Relaxed crystal structures

Ag2GaBO4 (I-4), relaxed in HSE06:
{"group": "I-4", "cell": {"a": 4.894, "c": 7.551}, "sites": [["Ag", "2a", 0, 0, 0], ["Ag", "2c", 0, 0.5, 0.25], ["Ga", "2b", 0, 0, 0.5], ["B", "2d", 0, 0.5, 0.75], ["O", "8g", 0.1267, 0.2842, 0.6388]]}

Ag2GaAlSe4 (I-4), relaxed in HSE06:
{"group": "I-4", "cell": {"a": 6.024, "c": 11}, "sites": [["Ag", "2a", 0, 0, 0], ["Ag", "2c", 0, 0.5, 0.25], ["Ga", "2b", 0, 0, 0.5], ["Al", "2d", 0, 0.5, 0.75], ["Se", "8g", 0.2138, 0.2513, 0.6261]]}

LiAgGa2S4 (I-4), relaxed in HSE06:
{"group": "I-4", "cell": {"a": 5.675, "c": 10.377}, "sites": [["Li", "2a", 0, 0, 0], ["Ag", "2c", 0, 0.5, 0.25], ["Ga", "2b", 0, 0, 0.5], ["Ga", "2d", 0, 0.5, 0.75], ["S", "8g", 0.2183, 0.2584, 0.6203]]}
